Relaxed surfaces of YGd3O6 (Ia-3)

Miller indices refer to the conventional cell with roughly a = 10.8 Å. A slab's termination, or an adsorbate's site, needn't be the most stable one. Unless it was free, the lattice is the bulk crystal's, which may come from another functional.

A (110) slab (24 Gd, 48 O and 8 Y atoms), relaxed in r2SCAN with the first 33 atoms held:
80
Lattice="9.3125 0 0 -3.1042 8.7799 0 0 0 29.2485" pbc="T T F"
Gd 7.961 1.381 11.737
Gd 1.752 5.771 11.737
O 2.092 3.508 11.836
O 0.88 0.835 11.917
O 0.88 7.969 11.874
Gd 4.456 3.434 11.982
O 3.984 8.755 13.321
Gd 7.56 4.531 13.393
O -2.386 6.815 13.402
O 3.822 1.876 13.557
Y 1.552 2.195 13.638
Y 4.656 6.585 13.638
O -0.718 2.514 13.719
O 2.386 6.355 13.874
Gd 1.752 8.638 13.883
O 5.329 4.414 13.955
Gd 7.961 0.956 15.294
O 1.012 0.882 15.44
O 2.224 3.555 15.359
O -0.88 5.201 15.402
Gd 4.456 3.009 15.539
Gd -1.752 7.399 15.539
O 0.494 7.833 15.638
O 5.714 1.087 15.719
O 5.196 7.489 15.676
Gd 1.352 5.629 15.784
O 5.49 4.3 17.123
O 8.301 2.173 17.204
Gd 1.352 2.337 17.194
Y 4.656 0 17.44
Y -1.552 4.39 17.44
O 2.61 6.746 17.359
O 3.598 2.034 17.521
O 5.248 0.838 7.839
Gd 1.761 5.243 7.852
O 3.991 5.229 7.933
O 5.53 8.13 7.885
Gd 4.454 2.976 8.07
O -0.446 5.568 8.105
Gd -1.757 7.361 8.091
O 2.081 3.18 8.18
Gd 7.435 1.213 8.256
O 6.579 3.334 8.287
Gd 4.475 6.715 9.488
O -0.741 8.673 9.472
O 2.08 6.537 9.591
O -0.505 2.328 9.768
Y -1.521 4.346 9.757
Y 1.533 8.769 9.796
O 6.741 6.427 9.882
O 6.88 0.114 10.12
Gd 1.714 2.05 10.084
O 4.086 2.185 10.115
Gd -1.339 7.527 11.531
O 6.712 3.3 11.573
O 4.135 5.704 11.57
O -0.489 5.352 11.651
Gd 4.866 6.426 17.637
O -2.091 6.603 17.694
O 0.73 4.492 17.77
Gd 4.832 3.114 19.113
O 5.701 0.956 19.208
O 0.984 1.229 19.173
O 0.492 7.709 19.214
Gd 7.941 1.347 19.349
Gd 1.743 5.789 19.431
O 7.117 3.564 19.462
O 3.977 5.229 19.515
O 5.209 7.85 19.461
Gd -1.752 7.733 19.749
O 0.784 4.342 20.848
Gd 4.369 0.154 20.945
O 3.732 2.394 20.886
Y 4.631 6.548 21.043
Y 1.534 2.12 21.08
O 6.793 6.076 21.198
O 2.583 7.153 21.247
Gd -1.28 4.167 21.324
O 8.564 2.018 21.409
O 2.225 0.086 21.478
